Relaxed structures: Pm-3m LaPd3(100) on Fm-3m YP(100)

1 cell of LaPd3(100) on 1 of YP(100), with [001] along [011]; the film is strained by −4.2% and −4.2% in the plane and +3.8% along its normal. The learned potential PET-MAD placed the film on the substrate, for up to three pairs of terminations. DFT then relaxed up to 6 Å on each side of the interface, with the rest of the substrate held and the rest of the film rigid, and the same atoms of each slab alone.

The interface (3 La, 5 P, 9 Pd and 5 Y atoms), relaxed in r2SCAN+rVV10:
22
Lattice="4.009 0 0 0 4.009 0 0 0 38.4" pbc="T T F"
P 2.005 2.008 6.976
Y 4.008 0.004 7.095
P 4.006 0.002 9.849
Y 2.004 2.006 9.822
Y 0 0 12.668
P 2.005 2.005 12.668
P 0.001 0.001 15.47
Y 2.005 2.005 15.518
Y 0.002 0.002 18.218
P 2.006 2.006 18.535
Pd 2.006 0.005 20.364
Pd 0.002 2.009 20.362
Pd 0.003 0.004 22.593
La 2.007 2.008 22.55
Pd 2.008 0.004 24.75
Pd 0.003 2.009 24.75
Pd 0.003 0.005 26.916
La 2.009 2.009 26.914
Pd 2.008 0.003 29.105
Pd 0.004 2.008 29.106
Pd 0.001 0.002 31.027
La 2.005 2.01 31.452

The slab of Fm-3m YP(100) alone (5 P and 5 Y atoms), relaxed in r2SCAN+rVV10:
10
Lattice="4.009 0 0 0 4.009 0 0 0 25.6" pbc="T T F"
P 2.005 2.008 7.109
Y 4.008 0.004 7.228
P 4.006 0.002 9.982
Y 2.004 2.006 9.955
Y 0 0 12.8
P 2.005 2.005 12.8
Y 2.008 2.001 15.644
P 0.001 4.006 15.622
Y 0.006 4.002 18.376
P 2.01 1.999 18.491

The strained slab of Pm-3m LaPd3(100) alone (3 La and 9 Pd atoms), relaxed in r2SCAN+rVV10:
12
Lattice="4.009 0 0 0 4.009 0 0 0 24" pbc="T T F"
Pd 2 0.002 6.498
Pd 4.005 2.006 6.498
Pd 4.007 0.003 8.649
La 2.003 2.007 8.558
Pd 2.006 0.003 10.779
Pd 0.001 2.008 10.779
Pd 0.004 0.005 12.93
La 2.01 2.008 12.928
Pd 2.01 0.003 15.119
Pd 0.006 2.008 15.121
Pd 0.002 0.002 17.041
La 2.006 2.01 17.466

The interface (3 La, 5 P, 9 Pd and 5 Y atoms), relaxed in r2SCAN+rVV10:
22
Lattice="4.009 0 0 0 4.009 0 0 0 38.4" pbc="T T F"
P 2.005 2.008 6.598
Y 4.008 0.004 6.716
Y 2.004 2.006 9.444
P 4.006 0.002 9.47
Y 0 0 12.289
P 2.005 2.005 12.289
Y 2.005 2.003 15.101
P 0 4.008 15.141
Y 0 4.007 17.936
P 2.005 2.003 17.958
La 2.005 2 20.887
Pd 0.001 4.004 21.349
Pd 0.001 1.999 23.279
Pd 2.005 4.003 23.279
La 2.005 1.998 25.414
Pd 0 4.002 25.439
Pd 0 1.998 27.584
Pd 2.006 4.002 27.583
Pd 0 4.002 29.709
La 2.004 1.996 29.809
Pd 4.007 1.996 31.84
Pd 2.003 4 31.839

The strained slab of Pm-3m LaPd3(100) alone (3 La and 9 Pd atoms), relaxed in r2SCAN+rVV10:
12
Lattice="4.009 0 0 0 4.009 0 0 0 24" pbc="T T F"
La 2 1.99 6.531
Pd 4.005 3.994 7.014
Pd 4.004 1.989 8.891
Pd 2 3.994 8.891
La 2.001 1.99 11.044
Pd 4.005 3.994 11.056
Pd 4.005 1.991 13.207
Pd 2.002 3.994 13.206
Pd 4.005 3.995 15.333
La 2 1.988 15.432
Pd 4.003 1.989 17.463
Pd 1.999 3.993 17.463
